Relaxed structures from a DFT study of Be on Ga's site at the Ga core of the 30° Shockley partial in GaAs (F-43m)

They can include metastable forms and reference structures, such as a clean host or a free molecule. Learned potentials proposed many of the starting structures, and made any amorphous part.

The defect in the dipole's cell (As288BeGa287, charge -1), relaxed in r2SCAN:
576
Lattice="21.4436 -19.6645 0.9696 20.3312 19.6645 -0.8532 0 0 16.0337" pbc="T T T"
As 12.494 9.413 -0.361
Ga 28.723 10.218 -0.286
As 17.198 6.133 -0.183
As 24.157 6.115 -0.152
Ga 19.521 6.939 -0.151
Ga 26.466 6.925 -0.206
As 19.491 9.393 -0.164
As 26.428 9.38 -0.209
Ga 14.83 10.22 -0.234
Ga 21.809 10.204 -0.158
As 14.855 12.679 -0.206
Ga 24.116 13.474 -0.15
As 21.92 2.848 -0.072
Ga 17.265 3.682 -0.118
Ga 24.233 3.658 -0.098
As 21.806 12.66 -0.122
Ga 17.186 13.489 -0.132
As 24.138 15.931 -0.075
Ga 22.036 0.394 0.045
As 17.25 15.945 -0.046
Ga 19.58 16.778 -0.019
As 12.97 -0.455 0.142
Ga 15.217 0.415 0.053
Ga 26.873 -2.792 0.229
Ga 12.988 -2.918 0.288
As 31.633 -3.568 0.387
Ga 10.729 -6.308 0.471
Ga 31.62 -6.043 0.494
As 10.758 -3.897 0.477
As 8.392 -7.01 0.596
Ga 6.1 -2.901 0.72
Ga 33.985 -2.802 0.86
As 6.139 -0.426 0.86
Ga 3.901 0.444 0.967
As 41.221 -0.423 1.1
Ga 38.928 0.41 1.16
As 4.219 2.887 1.204
As 34.141 -0.361 1.279
Ga 6.58 3.691 1.267
As 6.636 6.149 1.368
Ga 34.477 3.741 1.506
As 34.522 6.185 1.536
Ga 8.981 6.938 1.556
Ga 11.328 10.265 1.616
As 11.428 2.812 1.683
As 32.185 2.986 1.671
As 13.69 6.134 1.721
Ga 29.905 6.984 1.667
As 29.89 9.427 1.694
As 9.583 -0.621 1.765
As 29.974 -0.365 1.829
Ga 27.712 3.638 1.797
Ga 13.745 3.678 1.798
As 27.627 6.107 1.782
Ga 16.02 6.948 1.805
As 16.002 9.404 1.785
As 22.964 9.385 1.842
Ga 18.329 10.213 1.838
Ga 25.275 10.195 1.803
As 25.264 12.649 1.835
As 25.397 2.846 1.906
As 18.437 2.857 1.91
Ga 20.753 3.667 1.918
As 20.684 6.121 1.861
Ga 23 6.93 1.85
As 18.34 12.67 1.875
Ga 20.66 13.486 1.893
As 23.242 -0.416 2.04
Ga 25.562 0.387 1.962
As 20.709 15.943 1.977
Ga 23.025 16.774 1.959
As 16.28 -0.414 2.113
Ga 11.767 0.398 2.076
Ga 18.581 0.407 2.068
As 18.727 -16.789 2.209
Ga 21.037 -15.957 2.176
As 21.047 -3.682 2.189
Ga 16.41 -2.868 2.216
Ga 23.362 -2.864 2.184
As 21.105 -13.501 2.251
Ga 16.492 -12.672 2.312
Ga 23.424 -12.68 2.261
As 16.5 -10.22 2.335
As 23.45 -10.223 2.288
Ga 18.808 -9.404 2.29
Ga 25.775 -9.404 2.33
As 18.79 -6.952 2.273
As 25.771 -6.948 2.303
Ga 21.103 -6.134 2.255
As 14.117 -3.705 2.307
As 28.056 -3.663 2.271
Ga 30.359 -2.743 2.294
Ga 14.155 -6.16 2.352
Ga 28.096 -6.113 2.374
Ga 9.556 -3.011 2.408
Ga 32.107 0.633 2.355
As 30.449 -10.252 2.482
Ga 11.873 -9.447 2.467
As 11.861 -7.002 2.496
As 32.791 -6.926 2.532
Ga 7.234 -6.204 2.615
As 7.251 -3.757 2.67
Ga 7.494 0.416 2.747
Ga 35.133 -6.143 2.756
As 35.186 -3.687 2.841
Ga 37.54 -2.888 2.936
As 2.831 -0.424 2.976
Ga 0.545 0.421 3.037
As 37.779 -0.434 3.145
Ga 35.49 0.366 3.238
As 7.795 2.83 3.259
As 35.612 2.855 3.46
Ga 10.17 3.591 3.608
As 10.164 6.076 3.593
Ga 33.373 6.982 3.561
As 12.494 9.411 3.648
Ga 31.077 3.834 3.684
As 31.047 6.253 3.678
Ga 12.494 6.937 3.699
Ga 28.737 10.216 3.718
As 28.837 2.848 3.829
As 14.929 2.856 3.846
As 17.192 6.126 3.826
Ga 26.475 6.929 3.79
As 19.492 9.392 3.844
As 26.435 9.386 3.795
Ga 14.827 10.225 3.776
As 14.845 12.686 3.806
Ga 28.93 0.358 3.921
As 21.925 2.851 3.932
Ga 17.258 3.671 3.894
Ga 24.234 3.66 3.898
As 24.164 6.117 3.852
Ga 19.517 6.936 3.858
Ga 21.811 10.207 3.85
As 21.818 12.665 3.885
Ga 17.178 13.49 3.882
Ga 24.132 13.484 3.857
As 24.181 15.945 3.93
As 26.631 -0.418 4.046
Ga 22.078 0.4 4.033
As 17.232 15.946 3.974
Ga 19.559 16.775 3.995
As 19.776 -0.416 4.061
Ga 15.06 0.411 4.087
As 22.182 -16.782 4.174
Ga 17.571 -15.966 4.231
Ga 24.51 -15.949 4.185
As 17.579 -3.689 4.217
As 24.535 -3.688 4.215
Ga 19.883 -2.868 4.183
Ga 26.856 -2.857 4.242
As 12.734 -0.435 4.199
As 17.636 -13.506 4.299
As 24.583 -13.494 4.268
Ga 19.945 -12.683 4.264
Ga 26.915 -12.678 4.331
As 19.964 -10.226 4.292
As 26.951 -10.217 4.349
Ga 22.28 -9.407 4.289
As 15.327 -6.964 4.341
As 22.266 -6.954 4.269
Ga 17.631 -6.141 4.279
Ga 24.588 -6.138 4.292
Ga 12.94 -2.885 4.3
As 13.048 -10.244 4.438
Ga 15.346 -9.414 4.352
As 29.299 -6.924 4.404
As 31.652 -3.562 4.379
Ga 29.285 -9.395 4.458
Ga 10.671 -6.145 4.487
Ga 31.627 -6.043 4.492
As 10.637 -3.664 4.501
As 8.384 -6.997 4.604
Ga 6.169 -2.902 4.722
As 6.415 -0.437 4.818
Ga 32.236 0.638 4.839
Ga 34.029 -2.842 4.852
Ga 4.088 0.418 4.939
As 41.147 -0.424 5.129
Ga 38.855 0.414 5.201
As 4.247 2.875 5.202
As 34.367 -0.428 5.27
Ga 6.595 3.681 5.26
As 6.646 6.143 5.365
Ga 34.501 3.745 5.485
As 34.531 6.188 5.545
As 32.223 2.964 5.635
Ga 8.986 6.937 5.557
Ga 11.327 10.267 5.622
As 11.386 2.788 5.714
As 13.678 6.117 5.735
Ga 29.904 6.995 5.709
As 29.889 9.435 5.715
Ga 13.725 3.653 5.816
Ga 27.68 3.669 5.819
As 27.619 6.128 5.797
Ga 16.012 6.938 5.814
As 15.999 9.396 5.79
As 22.963 9.382 5.85
Ga 18.327 10.208 5.845
Ga 25.274 10.188 5.811
As 25.259 12.641 5.849
As 30.228 -0.354 5.934
As 18.443 2.857 5.916
As 25.379 2.851 5.917
Ga 20.758 3.666 5.925
As 20.686 6.12 5.868
Ga 23.002 6.928 5.856
As 18.343 12.665 5.879
Ga 20.663 13.485 5.897
Ga 18.602 0.407 6.039
Ga 25.493 0.396 6.039
As 20.716 15.943 5.975
Ga 23.032 16.78 5.952
As 16.307 -0.42 6.06
As 23.198 -0.423 6.073
As 18.712 -16.787 6.222
Ga 21.027 -15.955 6.188
As 21.042 -3.686 6.204
Ga 16.412 -2.872 6.209
Ga 23.356 -2.872 6.2
As 21.099 -13.499 6.261
Ga 16.498 -12.67 6.319
Ga 23.418 -12.674 6.271
As 16.501 -10.219 6.348
As 23.449 -10.219 6.297
Ga 18.809 -9.404 6.302
Ga 25.776 -9.401 6.341
As 18.787 -6.952 6.288
As 25.776 -6.945 6.312
Ga 14.16 -6.163 6.346
Ga 21.099 -6.138 6.268
As 14.119 -3.709 6.285
As 28.076 -3.656 6.283
Ga 30.404 -2.779 6.31
Ga 11.627 0.386 6.272
Ga 11.875 -9.449 6.442
As 11.864 -7.005 6.437
Ga 28.105 -6.113 6.381
As 30.451 -10.252 6.488
As 32.786 -6.923 6.541
Ga 7.228 -6.217 6.634
Ga 9.523 -3.009 6.626
As 7.225 -3.775 6.715
Ga 35.127 -6.141 6.776
As 35.171 -3.683 6.877
As 2.868 -0.416 6.915
Ga 7.35 0.437 6.948
Ga 37.521 -2.876 6.958
Ga 0.576 0.421 6.992
As 37.696 -0.417 7.202
As 9.516 -0.614 7.255
Ga 35.395 0.441 7.335
As 7.758 2.857 7.288
As 35.594 2.9 7.483
Ga 10.148 3.609 7.631
As 10.154 6.088 7.605
Ga 33.367 6.987 7.569
Ga 31.088 3.712 7.678
As 31.069 6.17 7.679
Ga 12.489 6.941 7.708
As 12.493 9.415 7.656
Ga 28.724 10.218 7.731
As 28.813 2.878 7.84
As 17.199 6.133 7.833
Ga 26.463 6.926 7.811
As 26.428 9.381 7.807
Ga 14.83 10.22 7.783
As 14.854 12.679 7.811
Ga 29.002 0.432 7.912
As 21.918 2.849 7.945
As 14.951 2.854 7.852
Ga 17.267 3.681 7.899
Ga 24.227 3.662 7.919
As 24.155 6.116 7.865
Ga 19.522 6.939 7.866
As 19.492 9.393 7.853
Ga 21.81 10.203 7.859
As 21.807 12.659 7.894
Ga 17.186 13.49 7.885
Ga 24.117 13.473 7.867
As 24.138 15.929 7.942
As 26.699 -0.411 8.033
As 17.249 15.945 7.971
Ga 19.579 16.778 7.998
As 19.728 -0.416 8.082
Ga 15.219 0.415 8.07
Ga 22.034 0.396 8.062
As 22.19 -16.783 8.173
Ga 17.571 -15.961 8.249
Ga 24.518 -15.953 8.183
As 17.562 -3.685 8.228
As 24.543 -3.683 8.224
Ga 19.869 -2.867 8.194
As 12.972 -0.455 8.159
As 17.635 -13.502 8.311
As 24.586 -13.498 8.268
Ga 19.944 -12.682 8.276
Ga 26.92 -12.69 8.333
As 19.967 -10.225 8.301
Ga 22.283 -9.406 8.299
As 22.271 -6.952 8.278
Ga 17.618 -6.139 8.29
Ga 24.593 -6.135 8.3
Ga 12.988 -2.917 8.305
Ga 26.866 -2.857 8.251
As 13.026 -10.225 8.448
As 26.951 -10.227 8.356
Ga 15.334 -9.414 8.361
As 15.311 -6.96 8.352
As 29.294 -6.931 8.417
As 31.64 -3.58 8.409
Ga 29.284 -9.403 8.466
Ga 10.73 -6.307 8.488
Ga 31.623 -6.058 8.51
As 10.758 -3.897 8.494
As 8.392 -7.011 8.613
Ga 6.1 -2.901 8.737
Ga 33.995 -2.803 8.879
As 6.139 -0.426 8.877
Ga 3.9 0.444 8.984
As 41.218 -0.423 9.117
Ga 38.924 0.41 9.179
As 4.218 2.887 9.221
As 34.147 -0.362 9.3
Ga 6.58 3.691 9.284
As 6.636 6.149 9.386
Ga 34.48 3.741 9.527
As 34.522 6.185 9.555
Ga 8.981 6.937 9.573
Ga 11.327 10.265 9.635
As 11.428 2.812 9.7
As 32.186 2.984 9.701
As 13.69 6.134 9.738
Ga 29.91 6.986 9.692
As 29.891 9.429 9.712
As 9.583 -0.621 9.782
Ga 13.745 3.678 9.814
As 27.624 6.125 9.808
Ga 16.021 6.947 9.822
As 16.002 9.404 9.801
Ga 25.276 10.193 9.823
As 18.438 2.856 9.928
As 25.386 2.85 9.929
Ga 20.754 3.666 9.939
Ga 27.688 3.665 9.876
As 20.684 6.12 9.879
Ga 23 6.93 9.871
As 22.964 9.384 9.86
Ga 18.329 10.213 9.855
As 25.265 12.647 9.853
As 18.34 12.669 9.891
Ga 20.66 13.486 9.91
As 30.027 -0.404 9.987
Ga 25.532 0.396 10.036
As 20.709 15.943 9.994
Ga 23.025 16.774 9.975
As 16.282 -0.414 10.131
As 23.225 -0.42 10.067
Ga 11.767 0.398 10.092
Ga 18.584 0.407 10.089
As 18.726 -16.789 10.227
Ga 21.036 -15.957 10.193
As 21.045 -3.684 10.207
Ga 16.41 -2.868 10.234
Ga 23.36 -2.87 10.21
As 21.103 -13.502 10.269
Ga 16.492 -12.672 10.33
Ga 23.423 -12.682 10.278
As 23.448 -10.226 10.306
Ga 18.808 -9.405 10.308
Ga 25.773 -9.409 10.349
As 18.789 -6.953 10.291
As 25.767 -6.954 10.322
Ga 21.101 -6.136 10.274
As 14.117 -3.704 10.324
As 28.052 -3.675 10.302
Ga 30.374 -2.811 10.338
As 16.5 -10.221 10.353
Ga 14.155 -6.159 10.37
Ga 28.093 -6.127 10.394
Ga 9.557 -3.011 10.425
Ga 32.154 0.646 10.432
As 30.449 -10.252 10.5
Ga 11.875 -9.446 10.485
As 11.861 -7.001 10.513
As 32.789 -6.924 10.555
Ga 7.235 -6.204 10.633
As 7.251 -3.758 10.687
Ga 35.133 -6.144 10.774
Ga 7.494 0.416 10.763
As 35.186 -3.689 10.862
Ga 37.541 -2.888 10.955
As 2.831 -0.424 10.993
Ga 0.545 0.421 11.053
As 37.778 -0.435 11.166
Ga 35.489 0.366 11.266
As 7.796 2.83 11.276
As 35.612 2.855 11.481
Ga 10.17 3.591 11.625
As 10.164 6.076 11.611
Ga 33.373 6.982 11.581
Ga 31.077 3.834 11.717
As 31.047 6.253 11.701
Ga 12.493 6.937 11.716
As 12.494 9.411 11.666
Ga 28.737 10.216 11.737
As 17.192 6.126 11.843
Ga 26.474 6.929 11.826
As 26.435 9.387 11.817
Ga 14.828 10.224 11.793
As 14.846 12.686 11.823
As 14.929 2.856 11.862
As 28.838 2.85 11.87
Ga 17.258 3.671 11.912
Ga 24.234 3.66 11.936
As 24.164 6.117 11.873
Ga 19.517 6.936 11.876
As 19.492 9.392 11.861
Ga 21.811 10.207 11.868
As 21.818 12.665 11.901
Ga 17.178 13.49 11.898
Ga 24.132 13.484 11.874
As 24.182 15.945 11.947
As 21.926 2.851 11.953
As 17.233 15.945 11.991
Ga 19.56 16.775 12.012
As 19.777 -0.416 12.084
As 26.633 -0.417 12.086
Ga 15.06 0.411 12.104
Ga 22.079 0.399 12.07
Ga 28.933 0.364 12.054
As 22.182 -16.782 12.191
Ga 17.571 -15.966 12.25
Ga 24.51 -15.95 12.202
As 17.579 -3.689 12.234
As 24.534 -3.688 12.237
Ga 19.882 -2.868 12.203
As 12.734 -0.435 12.215
As 17.636 -13.506 12.317
As 24.583 -13.495 12.286
Ga 19.945 -12.683 12.282
Ga 26.915 -12.679 12.349
As 19.963 -10.226 12.309
Ga 22.28 -9.407 12.306
As 22.266 -6.954 12.287
Ga 17.631 -6.141 12.297
Ga 24.587 -6.138 12.311
Ga 12.94 -2.885 12.317
Ga 26.855 -2.857 12.276
As 26.95 -10.218 12.368
Ga 15.346 -9.414 12.369
As 15.327 -6.965 12.358
As 29.297 -6.925 12.426
As 31.649 -3.564 12.425
As 13.048 -10.245 12.456
Ga 29.285 -9.396 12.476
Ga 10.671 -6.145 12.505
Ga 31.625 -6.045 12.52
As 10.637 -3.664 12.518
As 8.384 -6.997 12.621
Ga 6.169 -2.902 12.739
As 6.415 -0.437 12.834
Ga 34.031 -2.838 12.872
Ga 32.192 0.623 12.925
Ga 4.088 0.418 12.955
As 41.149 -0.424 13.146
Ga 38.858 0.414 13.22
As 4.248 2.875 13.219
As 34.353 -0.425 13.294
Ga 6.595 3.681 13.277
As 6.646 6.143 13.382
Ga 34.498 3.745 13.506
As 34.53 6.188 13.564
Ga 8.986 6.938 13.574
Ga 11.327 10.268 13.641
As 11.386 2.788 13.731
As 32.222 2.967 13.666
Ga 29.899 6.993 13.734
As 29.889 9.434 13.733
Ga 13.725 3.653 13.832
As 13.678 6.117 13.751
As 27.622 6.112 13.823
Ga 16.012 6.938 13.831
As 15.999 9.396 13.807
Ga 25.273 10.19 13.831
As 25.389 2.844 13.94
As 18.442 2.857 13.933
Ga 27.702 3.645 13.895
Ga 20.758 3.666 13.946
As 20.686 6.12 13.885
Ga 23.001 6.928 13.877
As 22.963 9.383 13.867
Ga 18.327 10.208 13.862
As 25.258 12.643 13.866
As 18.343 12.664 13.895
Ga 20.663 13.485 13.913
As 20.717 15.942 13.991
Ga 23.032 16.78 13.968
As 16.305 -0.42 14.077
As 23.218 -0.418 14.1
As 30.185 -0.275 14.096
Ga 18.599 0.407 14.058
Ga 25.528 0.386 14.115
As 18.713 -16.787 14.24
Ga 21.027 -15.955 14.205
As 21.044 -3.684 14.221
Ga 16.412 -2.873 14.227
Ga 23.357 -2.866 14.224
As 21.099 -13.499 14.279
Ga 16.497 -12.669 14.337
Ga 23.419 -12.672 14.288
As 23.45 -10.217 14.314
Ga 18.809 -9.404 14.32
As 18.788 -6.951 14.305
As 25.778 -6.94 14.33
Ga 21.101 -6.135 14.286
As 14.119 -3.71 14.302
As 28.081 -3.644 14.309
Ga 30.392 -2.707 14.331
Ga 11.626 0.386 14.289
As 16.502 -10.218 14.366
Ga 25.777 -9.397 14.359
Ga 14.16 -6.163 14.364
Ga 28.106 -6.099 14.4
As 30.451 -10.252 14.506
Ga 11.874 -9.45 14.46
As 11.864 -7.006 14.454
As 32.786 -6.923 14.564
Ga 9.523 -3.009 14.643
Ga 7.228 -6.216 14.651
As 7.225 -3.775 14.732
Ga 35.127 -6.14 14.793
As 35.171 -3.684 14.896
As 2.869 -0.416 14.931
Ga 37.521 -2.877 14.975
Ga 0.578 0.421 15.009
Ga 7.35 0.437 14.965
As 37.699 -0.418 15.219
As 9.516 -0.614 15.272
As 7.758 2.857 15.305
Ga 35.396 0.437 15.352
As 35.596 2.897 15.5
Ga 10.148 3.609 15.648
As 10.155 6.087 15.622
Ga 33.357 6.977 15.586
Ga 31.035 3.687 15.697
As 31.06 6.153 15.696
Ga 12.489 6.94 15.725
Be 28.991 0.442 15.936
As 28.82 2.72 15.855
As 14.95 2.854 15.869
As 19.729 -0.416 16.098
As 26.85 -0.349 16.051
As 22.191 -16.782 16.19
Ga 24.519 -15.952 16.199
As 17.561 -3.686 16.245
As 24.559 -3.666 16.24
Ga 19.868 -2.867 16.211
Ga 17.571 -15.961 16.265
As 17.636 -13.502 16.328
As 24.587 -13.497 16.285
Ga 19.945 -12.68 16.292
Ga 26.921 -12.688 16.35
As 19.969 -10.223 16.318
Ga 22.285 -9.401 16.316
As 22.278 -6.946 16.295
Ga 17.617 -6.14 16.307
Ga 24.6 -6.12 16.317
As 26.952 -10.224 16.373
Ga 15.331 -9.417 16.378
As 15.31 -6.963 16.369
As 29.295 -6.926 16.432
As 13.023 -10.232 16.464
Ga 29.284 -9.398 16.482
